Relaxed structures from a DFT study of Mo(N(CH3)2)3(NH3) adsorbed on Mo/N-terminated β-Mo2N(001)

They can include metastable forms and reference structures, such as a clean host or a free molecule. Learned potentials proposed many of the starting structures, and made any amorphous part.

A slab (C6H21Mo109N58), relaxed in rev-vdW-DF2 with the first 108 atoms held:
194
Lattice="12.7318 0 0 0 12.7318 0 0 0 27.5" pbc="T T F"
Mo 2.132 0 6
Mo 6.376 0 6
Mo 10.62 0 6
Mo 2.132 4.244 6
Mo 6.376 4.244 6
Mo 10.62 4.244 6
Mo 2.132 8.488 6
Mo 6.376 8.488 6
Mo 10.62 8.488 6
N 0.01 0 6.094
N 4.254 0 6.094
N 8.498 0 6.094
N 0.01 4.244 6.094
N 4.254 4.244 6.094
N 8.498 4.244 6.094
N 0.01 8.488 6.094
N 4.254 8.488 6.094
N 8.498 8.488 6.094
Mo 0.01 2.122 6.189
Mo 4.254 2.122 6.189
Mo 8.498 2.122 6.189
Mo 0.01 6.366 6.189
Mo 4.254 6.366 6.189
Mo 8.498 6.366 6.189
Mo 0.01 10.61 6.189
Mo 4.254 10.61 6.189
Mo 8.498 10.61 6.189
Mo 2.132 2.122 7.997
Mo 6.376 2.122 7.997
Mo 10.62 2.122 7.997
Mo 2.132 6.366 7.997
Mo 6.376 6.366 7.997
Mo 10.62 6.366 7.997
Mo 2.132 10.61 7.997
Mo 6.376 10.61 7.997
Mo 10.62 10.61 7.997
N 2.132 0 8.091
N 6.376 0 8.091
N 10.62 0 8.091
N 2.132 4.244 8.091
N 6.376 4.244 8.091
N 10.62 4.244 8.091
N 2.132 8.488 8.091
N 6.376 8.488 8.091
N 10.62 8.488 8.091
Mo 0.01 0 8.185
Mo 4.254 0 8.185
Mo 8.498 0 8.185
Mo 0.01 4.244 8.185
Mo 4.254 4.244 8.185
Mo 8.498 4.244 8.185
Mo 0.01 8.488 8.185
Mo 4.254 8.488 8.185
Mo 8.498 8.488 8.185
Mo 0.01 2.122 9.993
Mo 4.254 2.122 9.993
Mo 8.498 2.122 9.993
Mo 0.01 6.366 9.993
Mo 4.254 6.366 9.993
Mo 8.498 6.366 9.993
Mo 0.01 10.61 9.993
Mo 4.254 10.61 9.993
Mo 8.498 10.61 9.993
N 2.132 2.122 10.088
N 6.376 2.122 10.088
N 10.62 2.122 10.088
N 2.132 6.366 10.088
N 6.376 6.366 10.088
N 10.62 6.366 10.088
N 2.132 10.61 10.088
N 6.376 10.61 10.088
N 10.62 10.61 10.088
Mo 2.132 0 10.182
Mo 6.376 0 10.182
Mo 10.62 0 10.182
Mo 2.132 4.244 10.182
Mo 6.376 4.244 10.182
Mo 10.62 4.244 10.182
Mo 2.132 8.488 10.182
Mo 6.376 8.488 10.182
Mo 10.62 8.488 10.182
Mo 0.01 0 11.99
Mo 4.254 0 11.99
Mo 8.498 0 11.99
Mo 0.01 4.244 11.99
Mo 4.254 4.244 11.99
Mo 8.498 4.244 11.99
Mo 0.01 8.488 11.99
Mo 4.254 8.488 11.99
Mo 8.498 8.488 11.99
N 0.01 2.122 12.084
N 4.254 2.122 12.084
N 8.498 2.122 12.084
N 0.01 6.366 12.084
N 4.254 6.366 12.084
N 8.498 6.366 12.084
N 0.01 10.61 12.084
N 4.254 10.61 12.084
N 8.498 10.61 12.084
Mo 2.132 2.122 12.178
Mo 6.376 2.122 12.178
Mo 10.62 2.122 12.178
Mo 2.132 6.366 12.178
Mo 6.376 6.366 12.178
Mo 10.62 6.366 12.178
Mo 2.132 10.61 12.178
Mo 6.376 10.61 12.178
Mo 10.62 10.61 12.178
N 0.008 0.002 14.042
N 4.246 0.011 14.045
N 0.008 4.242 14.043
N 4.245 4.233 14.045
N 0.01 8.488 14.046
N 8.495 0.002 14.055
Mo 10.643 0.004 14.132
N 8.495 4.242 14.055
Mo 10.643 4.24 14.133
Mo 2.108 4.26 14.094
Mo 2.136 8.488 14.137
N 4.251 8.488 14.055
Mo 6.375 8.488 14.141
N 8.498 8.488 14.058
Mo 10.618 8.488 14.147
Mo 2.108 12.716 14.095
Mo 6.376 0.011 14.156
Mo 4.344 2.122 14.235
Mo 12.642 2.122 14.231
Mo 6.376 4.232 14.156
Mo 8.463 2.122 14.255
Mo 0.012 6.366 14.26
Mo 4.226 6.363 14.255
Mo 8.509 6.369 14.257
Mo 0.012 10.609 14.26
Mo 4.226 10.613 14.255
Mo 8.509 10.607 14.257
Mo 6.38 2.122 15.973
Mo 10.644 2.122 16.003
Mo 4.32 4.281 16.044
Mo 2.145 6.375 15.953
Mo 6.381 6.381 15.963
Mo 10.603 6.374 15.962
Mo 0.008 8.488 16.032
Mo 2.145 10.601 15.953
Mo 6.381 10.595 15.962
Mo 10.603 10.602 15.962
Mo 4.32 12.695 16.044
Mo 8.476 4.264 16.053
Mo 4.242 8.488 16.052
Mo 8.51 8.488 16.058
Mo 8.476 12.711 16.053
Mo 12.703 0.101 16.164
Mo 2.144 2.122 16.203
Mo 12.702 4.143 16.164
N 2.182 4.312 16.189
N 2.182 12.664 16.189
N 6.4 4.246 16.342
N 10.582 4.26 16.252
N 2.124 8.488 16.317
N 6.375 8.488 16.291
N 10.627 8.488 16.316
N 6.4 12.73 16.342
N 10.582 12.716 16.252
Mo 0.512 2.121 18.041
N 2.688 2.123 18.314
N 12.714 0.023 18.355
N 12.71 4.219 18.355
H 1.682 5.509 18.427
H 1.689 11.469 18.424
H 2.985 0.02 18.464
H 4.48 1.013 18.541
H 4.477 3.239 18.539
H 2.978 4.227 18.466
H 10.796 0.891 18.703
H 10.795 3.344 18.701
C 3.404 0.959 18.834
C 3.401 3.289 18.834
H 10.824 5.115 18.826
H 10.831 11.852 18.827
C 11.413 0.04 19.041
C 11.409 4.197 19.04
C 0.751 5.301 18.975
H 0.161 6.237 18.974
H 0.17 10.736 18.971
C 0.757 11.674 18.973
H 3.395 0.929 19.947
H 3.394 3.317 19.947
H 1.015 5.073 20.032
H 1.022 11.901 20.03
H 11.546 0.097 20.141
H 11.541 4.141 20.14
N 0.66 2.121 20.354
H 1.177 1.294 20.668
H 1.18 2.945 20.669
H 12.492 2.122 20.843

A slab (C6H21Mo109N58), relaxed in rev-vdW-DF2 with the first 108 atoms held:
194
Lattice="12.7318 0 0 0 12.7318 0 0 0 27.5" pbc="T T F"
Mo 2.132 0 6
Mo 6.376 0 6
Mo 10.62 0 6
Mo 2.132 4.244 6
Mo 6.376 4.244 6
Mo 10.62 4.244 6
Mo 2.132 8.488 6
Mo 6.376 8.488 6
Mo 10.62 8.488 6
N 0.01 0 6.094
N 4.254 0 6.094
N 8.498 0 6.094
N 0.01 4.244 6.094
N 4.254 4.244 6.094
N 8.498 4.244 6.094
N 0.01 8.488 6.094
N 4.254 8.488 6.094
N 8.498 8.488 6.094
Mo 0.01 2.122 6.189
Mo 4.254 2.122 6.189
Mo 8.498 2.122 6.189
Mo 0.01 6.366 6.189
Mo 4.254 6.366 6.189
Mo 8.498 6.366 6.189
Mo 0.01 10.61 6.189
Mo 4.254 10.61 6.189
Mo 8.498 10.61 6.189
Mo 2.132 2.122 7.997
Mo 6.376 2.122 7.997
Mo 10.62 2.122 7.997
Mo 2.132 6.366 7.997
Mo 6.376 6.366 7.997
Mo 10.62 6.366 7.997
Mo 2.132 10.61 7.997
Mo 6.376 10.61 7.997
Mo 10.62 10.61 7.997
N 2.132 0 8.091
N 6.376 0 8.091
N 10.62 0 8.091
N 2.132 4.244 8.091
N 6.376 4.244 8.091
N 10.62 4.244 8.091
N 2.132 8.488 8.091
N 6.376 8.488 8.091
N 10.62 8.488 8.091
Mo 0.01 0 8.185
Mo 4.254 0 8.185
Mo 8.498 0 8.185
Mo 0.01 4.244 8.185
Mo 4.254 4.244 8.185
Mo 8.498 4.244 8.185
Mo 0.01 8.488 8.185
Mo 4.254 8.488 8.185
Mo 8.498 8.488 8.185
Mo 0.01 2.122 9.993
Mo 4.254 2.122 9.993
Mo 8.498 2.122 9.993
Mo 0.01 6.366 9.993
Mo 4.254 6.366 9.993
Mo 8.498 6.366 9.993
Mo 0.01 10.61 9.993
Mo 4.254 10.61 9.993
Mo 8.498 10.61 9.993
N 2.132 2.122 10.088
N 6.376 2.122 10.088
N 10.62 2.122 10.088
N 2.132 6.366 10.088
N 6.376 6.366 10.088
N 10.62 6.366 10.088
N 2.132 10.61 10.088
N 6.376 10.61 10.088
N 10.62 10.61 10.088
Mo 2.132 0 10.182
Mo 6.376 0 10.182
Mo 10.62 0 10.182
Mo 2.132 4.244 10.182
Mo 6.376 4.244 10.182
Mo 10.62 4.244 10.182
Mo 2.132 8.488 10.182
Mo 6.376 8.488 10.182
Mo 10.62 8.488 10.182
Mo 0.01 0 11.99
Mo 4.254 0 11.99
Mo 8.498 0 11.99
Mo 0.01 4.244 11.99
Mo 4.254 4.244 11.99
Mo 8.498 4.244 11.99
Mo 0.01 8.488 11.99
Mo 4.254 8.488 11.99
Mo 8.498 8.488 11.99
N 0.01 2.122 12.084
N 4.254 2.122 12.084
N 8.498 2.122 12.084
N 0.01 6.366 12.084
N 4.254 6.366 12.084
N 8.498 6.366 12.084
N 0.01 10.61 12.084
N 4.254 10.61 12.084
N 8.498 10.61 12.084
Mo 2.132 2.122 12.178
Mo 6.376 2.122 12.178
Mo 10.62 2.122 12.178
Mo 2.132 6.366 12.178
Mo 6.376 6.366 12.178
Mo 10.62 6.366 12.178
Mo 2.132 10.61 12.178
Mo 6.376 10.61 12.178
Mo 10.62 10.61 12.178
N 8.499 4.248 14.043
N 4.255 4.257 14.033
Mo 2.129 8.491 14.044
Mo 6.369 8.473 13.972
N 8.487 8.471 14.042
N 8.498 12.726 14.048
N 0.009 0.006 14.059
N 4.253 0.007 14.054
Mo 6.377 0.02 14.127
Mo 10.619 -0.001 14.141
N 0.012 4.248 14.069
Mo 6.376 4.197 14.062
N 4.263 8.492 14.085
N 12.721 8.49 14.051
Mo 2.135 0.004 14.152
Mo 2.145 4.253 14.16
Mo 10.611 4.255 14.155
Mo 10.587 8.484 14.184
Mo 0.013 10.618 14.247
Mo 0.017 2.126 14.255
Mo 4.275 2.123 14.259
Mo 8.479 2.118 14.254
Mo 0.004 6.368 14.256
Mo 4.246 6.393 14.285
Mo 8.527 6.38 14.281
Mo 4.263 10.589 14.27
Mo 8.518 10.598 14.256
Mo 2.111 6.384 15.936
Mo 2.113 10.616 15.945
Mo 6.324 10.64 15.928
Mo 8.505 0.013 16.038
Mo 2.121 2.12 15.966
Mo 6.381 2.104 15.975
Mo 10.633 2.116 15.962
Mo 4.227 4.244 16.032
Mo 8.555 4.227 16.038
Mo 10.637 6.359 15.973
Mo 0 8.518 16.045
Mo 10.639 10.636 15.961
Mo 4.263 12.728 16.046
Mo 0.028 0.013 16.057
Mo 0.011 4.233 16.065
Mo 8.614 8.548 16.137
N 6.458 8.557 16.084
N 6.392 4.162 16.186
Mo 6.358 6.269 16.196
N 2.126 8.507 16.168
N 2.148 0.004 16.315
N 6.387 0.008 16.309
N 10.629 0.004 16.305
N 2.126 4.25 16.322
N 10.64 4.243 16.336
Mo 4.263 8.499 16.266
N 10.696 8.498 16.366
Mo 6.095 8.01 18.018
H 4.193 5.332 18.225
N 6.238 5.874 18.342
H 2.837 6.579 18.291
N 8.22 8.796 18.294
N 3.984 8.373 18.402
H 7.258 10.705 18.352
H 5.322 3.977 18.621
H 8.331 5.826 18.649
H 7.528 4.227 18.7
H 9.558 7.181 18.682
H 9.009 10.747 18.692
C 5.107 5.054 18.778
H 2.868 10.144 18.814
C 8.08 10.155 18.844
C 2.93 7.491 18.908
H 1.952 8.006 18.885
H 4.633 10.349 18.871
C 7.429 5.302 18.974
C 9.26 8.148 19.106
H 10.166 8.781 19.13
C 3.82 9.654 19.118
H 4.881 5.172 19.861
H 7.873 10.128 19.938
H 3.115 7.168 19.955
H 7.37 5.331 20.085
H 8.947 7.998 20.162
H 3.771 9.497 20.218
N 6.133 7.979 20.328
H 5.371 7.389 20.678
H 7.01 7.584 20.681
H 6.021 8.902 20.759

A slab (C6H21Mo109N58), relaxed in rev-vdW-DF2 with the first 108 atoms held:
194
Lattice="12.7318 0 0 0 12.7318 0 0 0 27.5" pbc="T T F"
Mo 2.132 0 6
Mo 6.376 0 6
Mo 10.62 0 6
Mo 2.132 4.244 6
Mo 6.376 4.244 6
Mo 10.62 4.244 6
Mo 2.132 8.488 6
Mo 6.376 8.488 6
Mo 10.62 8.488 6
N 0.01 0 6.094
N 4.254 0 6.094
N 8.498 0 6.094
N 0.01 4.244 6.094
N 4.254 4.244 6.094
N 8.498 4.244 6.094
N 0.01 8.488 6.094
N 4.254 8.488 6.094
N 8.498 8.488 6.094
Mo 0.01 2.122 6.189
Mo 4.254 2.122 6.189
Mo 8.498 2.122 6.189
Mo 0.01 6.366 6.189
Mo 4.254 6.366 6.189
Mo 8.498 6.366 6.189
Mo 0.01 10.61 6.189
Mo 4.254 10.61 6.189
Mo 8.498 10.61 6.189
Mo 2.132 2.122 7.997
Mo 6.376 2.122 7.997
Mo 10.62 2.122 7.997
Mo 2.132 6.366 7.997
Mo 6.376 6.366 7.997
Mo 10.62 6.366 7.997
Mo 2.132 10.61 7.997
Mo 6.376 10.61 7.997
Mo 10.62 10.61 7.997
N 2.132 0 8.091
N 6.376 0 8.091
N 10.62 0 8.091
N 2.132 4.244 8.091
N 6.376 4.244 8.091
N 10.62 4.244 8.091
N 2.132 8.488 8.091
N 6.376 8.488 8.091
N 10.62 8.488 8.091
Mo 0.01 0 8.185
Mo 4.254 0 8.185
Mo 8.498 0 8.185
Mo 0.01 4.244 8.185
Mo 4.254 4.244 8.185
Mo 8.498 4.244 8.185
Mo 0.01 8.488 8.185
Mo 4.254 8.488 8.185
Mo 8.498 8.488 8.185
Mo 0.01 2.122 9.993
Mo 4.254 2.122 9.993
Mo 8.498 2.122 9.993
Mo 0.01 6.366 9.993
Mo 4.254 6.366 9.993
Mo 8.498 6.366 9.993
Mo 0.01 10.61 9.993
Mo 4.254 10.61 9.993
Mo 8.498 10.61 9.993
N 2.132 2.122 10.088
N 6.376 2.122 10.088
N 10.62 2.122 10.088
N 2.132 6.366 10.088
N 6.376 6.366 10.088
N 10.62 6.366 10.088
N 2.132 10.61 10.088
N 6.376 10.61 10.088
N 10.62 10.61 10.088
Mo 2.132 0 10.182
Mo 6.376 0 10.182
Mo 10.62 0 10.182
Mo 2.132 4.244 10.182
Mo 6.376 4.244 10.182
Mo 10.62 4.244 10.182
Mo 2.132 8.488 10.182
Mo 6.376 8.488 10.182
Mo 10.62 8.488 10.182
Mo 0.01 0 11.99
Mo 4.254 0 11.99
Mo 8.498 0 11.99
Mo 0.01 4.244 11.99
Mo 4.254 4.244 11.99
Mo 8.498 4.244 11.99
Mo 0.01 8.488 11.99
Mo 4.254 8.488 11.99
Mo 8.498 8.488 11.99
N 0.01 2.122 12.084
N 4.254 2.122 12.084
N 8.498 2.122 12.084
N 0.01 6.366 12.084
N 4.254 6.366 12.084
N 8.498 6.366 12.084
N 0.01 10.61 12.084
N 4.254 10.61 12.084
N 8.498 10.61 12.084
Mo 2.132 2.122 12.178
Mo 6.376 2.122 12.178
Mo 10.62 2.122 12.178
Mo 2.132 6.366 12.178
Mo 6.376 6.366 12.178
Mo 10.62 6.366 12.178
Mo 2.132 10.61 12.178
Mo 6.376 10.61 12.178
Mo 10.62 10.61 12.178
N 4.252 0.006 14.049
N 8.501 0.006 14.049
N 4.254 4.236 14.043
N 8.499 4.236 14.045
N 0.01 8.493 14.044
Mo 6.376 0.009 14.148
N 0.01 4.238 14.072
Mo 2.116 4.241 14.091
Mo 10.639 4.241 14.108
Mo 2.135 8.493 14.145
N 4.254 8.488 14.057
Mo 6.376 8.487 14.143
N 8.497 8.488 14.057
Mo 10.616 8.492 14.144
N 0.011 12.726 14.055
Mo 2.118 12.709 14.134
Mo 10.634 12.712 14.133
Mo 4.302 2.12 14.248
Mo 8.449 2.121 14.248
Mo 6.374 4.228 14.154
Mo 0.008 6.389 14.243
Mo 0.01 2.129 14.251
Mo 4.241 6.367 14.256
Mo 8.512 6.367 14.256
Mo 0.011 10.61 14.253
Mo 4.24 10.611 14.253
Mo 8.51 10.611 14.252
Mo 2.173 6.382 15.949
Mo 6.377 2.11 15.97
Mo 4.316 4.266 16.038
Mo 8.438 4.268 16.039
Mo 6.377 6.381 15.967
Mo 10.578 6.388 15.953
Mo 0.009 8.512 16.033
Mo 2.137 10.607 15.976
Mo 6.376 10.599 15.967
Mo 10.616 10.608 15.974
Mo 4.285 12.696 16.045
Mo 8.464 12.694 16.045
Mo 0.014 0.059 16.074
Mo 2.12 2.102 16.088
Mo 10.634 2.094 16.095
Mo 4.249 8.496 16.055
Mo 8.501 8.499 16.054
Mo 12.729 4.234 16.201
N 2.191 4.296 16.178
N 10.551 4.303 16.202
N 2.155 12.687 16.246
N 10.598 12.687 16.244
N 2.128 8.496 16.314
N 6.375 8.49 16.299
N 10.623 8.499 16.315
N 6.375 12.728 16.332
N 6.377 4.241 16.351
Mo 0.008 2.488 17.945
N 10.624 2.045 18.295
N 2.128 2.068 18.288
N 0.023 4.733 18.315
H 9.381 3.791 18.408
H 3.301 3.86 18.394
H 2.112 5.167 18.366
H 10.653 5.005 18.487
H 11.618 6.498 18.627
H 1.038 6.566 18.639
H 1.435 0.081 18.659
H 11.389 0.082 18.659
H 9.614 0.215 18.77
H 3.205 0.281 18.771
C 1.172 5.476 18.83
H 8.617 2.277 18.927
H 4.127 2.377 18.919
C 9.567 2.843 18.932
C 3.156 2.907 18.921
C 11.587 5.411 18.874
C 10.569 0.741 18.983
C 2.229 0.771 18.98
H 1.279 5.367 19.933
H 2.908 3.142 19.98
H 9.808 3.082 19.992
H 11.567 5.35 19.985
H 2.171 0.912 20.079
H 10.623 0.88 20.082
N 0.01 2.594 20.238
H 0.818 3.138 20.553
H 11.9 3.079 20.563
H 0.045 1.686 20.711

A slab (C6H21Mo109N58), relaxed in rev-vdW-DF2 with the first 108 atoms held:
194
Lattice="12.7318 0 0 0 12.7318 0 0 0 27.5" pbc="T T F"
Mo 2.132 0 6
Mo 6.376 0 6
Mo 10.62 0 6
Mo 2.132 4.244 6
Mo 6.376 4.244 6
Mo 10.62 4.244 6
Mo 2.132 8.488 6
Mo 6.376 8.488 6
Mo 10.62 8.488 6
N 0.01 0 6.094
N 4.254 0 6.094
N 8.498 0 6.094
N 0.01 4.244 6.094
N 4.254 4.244 6.094
N 8.498 4.244 6.094
N 0.01 8.488 6.094
N 4.254 8.488 6.094
N 8.498 8.488 6.094
Mo 0.01 2.122 6.189
Mo 4.254 2.122 6.189
Mo 8.498 2.122 6.189
Mo 0.01 6.366 6.189
Mo 4.254 6.366 6.189
Mo 8.498 6.366 6.189
Mo 0.01 10.61 6.189
Mo 4.254 10.61 6.189
Mo 8.498 10.61 6.189
Mo 2.132 2.122 7.997
Mo 6.376 2.122 7.997
Mo 10.62 2.122 7.997
Mo 2.132 6.366 7.997
Mo 6.376 6.366 7.997
Mo 10.62 6.366 7.997
Mo 2.132 10.61 7.997
Mo 6.376 10.61 7.997
Mo 10.62 10.61 7.997
N 2.132 0 8.091
N 6.376 0 8.091
N 10.62 0 8.091
N 2.132 4.244 8.091
N 6.376 4.244 8.091
N 10.62 4.244 8.091
N 2.132 8.488 8.091
N 6.376 8.488 8.091
N 10.62 8.488 8.091
Mo 0.01 0 8.185
Mo 4.254 0 8.185
Mo 8.498 0 8.185
Mo 0.01 4.244 8.185
Mo 4.254 4.244 8.185
Mo 8.498 4.244 8.185
Mo 0.01 8.488 8.185
Mo 4.254 8.488 8.185
Mo 8.498 8.488 8.185
Mo 0.01 2.122 9.993
Mo 4.254 2.122 9.993
Mo 8.498 2.122 9.993
Mo 0.01 6.366 9.993
Mo 4.254 6.366 9.993
Mo 8.498 6.366 9.993
Mo 0.01 10.61 9.993
Mo 4.254 10.61 9.993
Mo 8.498 10.61 9.993
N 2.132 2.122 10.088
N 6.376 2.122 10.088
N 10.62 2.122 10.088
N 2.132 6.366 10.088
N 6.376 6.366 10.088
N 10.62 6.366 10.088
N 2.132 10.61 10.088
N 6.376 10.61 10.088
N 10.62 10.61 10.088
Mo 2.132 0 10.182
Mo 6.376 0 10.182
Mo 10.62 0 10.182
Mo 2.132 4.244 10.182
Mo 6.376 4.244 10.182
Mo 10.62 4.244 10.182
Mo 2.132 8.488 10.182
Mo 6.376 8.488 10.182
Mo 10.62 8.488 10.182
Mo 0.01 0 11.99
Mo 4.254 0 11.99
Mo 8.498 0 11.99
Mo 0.01 4.244 11.99
Mo 4.254 4.244 11.99
Mo 8.498 4.244 11.99
Mo 0.01 8.488 11.99
Mo 4.254 8.488 11.99
Mo 8.498 8.488 11.99
N 0.01 2.122 12.084
N 4.254 2.122 12.084
N 8.498 2.122 12.084
N 0.01 6.366 12.084
N 4.254 6.366 12.084
N 8.498 6.366 12.084
N 0.01 10.61 12.084
N 4.254 10.61 12.084
N 8.498 10.61 12.084
Mo 2.132 2.122 12.178
Mo 6.376 2.122 12.178
Mo 10.62 2.122 12.178
Mo 2.132 6.366 12.178
Mo 6.376 6.366 12.178
Mo 10.62 6.366 12.178
Mo 2.132 10.61 12.178
Mo 6.376 10.61 12.178
Mo 10.62 10.61 12.178
N 4.255 4.248 14.05
Mo 2.119 8.467 14
N 4.253 8.495 14.049
N 8.487 8.496 14.048
Mo 10.607 8.486 14.028
N 0.015 12.719 14.039
N 4.255 12.727 14.049
Mo 2.131 0.021 14.095
N 8.503 0.004 14.067
N 0.012 4.249 14.052
Mo 2.129 4.234 14.145
Mo 6.378 4.237 14.142
N 8.5 4.245 14.061
N 0.024 8.488 14.074
Mo 10.624 4.243 14.151
Mo 8.498 6.363 14.249
Mo 6.368 8.505 14.159
Mo 6.374 12.72 14.153
Mo 10.632 12.718 14.162
Mo 0.04 2.123 14.261
Mo 4.234 2.128 14.254
Mo 8.505 2.128 14.252
Mo 0.003 6.391 14.28
Mo 4.246 6.374 14.259
Mo 4.309 10.62 14.255
Mo 8.492 10.621 14.253
Mo 12.724 10.588 14.29
Mo 10.591 6.349 15.938
Mo 6.39 6.357 15.947
Mo 10.596 10.623 15.944
Mo 0.01 0.029 16.034
Mo 4.286 0.039 16.044
Mo 2.158 2.126 15.984
Mo 6.388 2.128 15.966
Mo 10.629 2.122 15.966
Mo 4.269 4.232 16.04
Mo 12.729 4.23 16.042
Mo 2.194 6.343 16.023
Mo 8.423 8.476 16.047
Mo 6.393 10.625 15.973
Mo 8.482 0.041 16.063
Mo 8.494 4.237 16.06
N 2.2 8.464 16.079
Mo 4.353 8.546 16.056
N 10.534 8.476 16.14
N 2.152 0.046 16.235
Mo 12.616 8.539 16.23
Mo 2.174 10.618 16.233
N 6.38 0.003 16.333
N 10.617 0.006 16.322
N 2.136 4.211 16.293
N 6.376 4.246 16.31
N 10.618 4.237 16.319
N 6.388 8.489 16.39
Mo 1.658 8.765 17.998
N 2.31 6.588 18.221
H 11.701 10.73 18.168
H 0.242 12.009 18.338
H 0.595 5.34 18.415
H 4.29 7.361 18.447
N 12.232 8.688 18.365
N 2.048 10.873 18.394
H 10.349 9.634 18.619
H 4.151 5.6 18.681
H 12.095 6.603 18.715
H 10.542 7.47 18.761
C 11.43 9.845 18.765
H 4.037 10.246 18.827
H 3.801 12.013 18.823
H 1.683 0.17 18.898
C 1.544 5.555 18.93
C 3.64 6.572 18.856
C 1.175 11.922 18.924
H 2.118 4.61 18.963
C 11.619 7.532 19.026
C 3.333 11.042 19.1
H 11.554 10.112 19.838
H 1.316 5.837 19.981
H 3.562 6.71 19.957
H 0.876 11.724 19.976
H 11.667 7.612 20.135
H 3.185 11.062 20.201
N 1.694 8.695 20.312
H 1.34 7.799 20.659
H 2.62 8.838 20.725
H 1.081 9.428 20.683
